Relaxed crystal structures

YSiO2N (Pnma), relaxed in r2SCAN:
{"group": "Pnma", "cell": {"a": 5.105, "b": 7.33, "c": 5.112}, "sites": [["Y", "4c", 0.0283, 0.25, 0.5006], ["Si", "4a", 0, 0, 0], ["N", "4c", 0.4945, 0.25, 0.5488], ["O", "8d", 0.2117, 0.5253, 0.7125]]}

YBO3 (Pnma), relaxed in r2SCAN:
{"group": "Pnma", "cell": {"a": 5.967, "b": 11.174, "c": 3.998}, "sites": [["Y", "4c", 0.1202, 0.25, 0.4336], ["B", "4a", 0, 0, 0], ["O", "4c", 0.7716, 0.25, 0.5862], ["O", "8d", 0.0941, 0.5869, 0.8573]]}

YBO3 (Pm-3m), relaxed in r2SCAN:
{"group": "Pm-3m", "cell": {"a": 3.46}, "sites": [["Y", "1b", 0.5, 0.5, 0.5], ["B", "1a", 0, 0, 0], ["O", "3d", 0.5, 0, 0]]}

YPON2 (Pnma), relaxed in r2SCAN:
{"group": "Pnma", "cell": {"a": 5.007, "b": 7.63, "c": 4.987}, "sites": [["Y", "4c", 0.0386, 0.25, 0.4876], ["P", "4a", 0, 0, 0], ["O", "4c", 0.5046, 0.25, 0.5569], ["N", "8d", 0.2089, 0.5279, 0.711]]}

YBeO2F (Pnma), relaxed in r2SCAN:
{"group": "Pnma", "cell": {"a": 6.025, "b": 7.665, "c": 5.177}, "sites": [["Y", "4c", 0.1133, 0.25, 0.4429], ["Be", "4a", 0, 0, 0], ["F", "4c", 0.3927, 0.25, 0.7247], ["O", "8d", 0.1163, 0.5677, 0.7709]]}
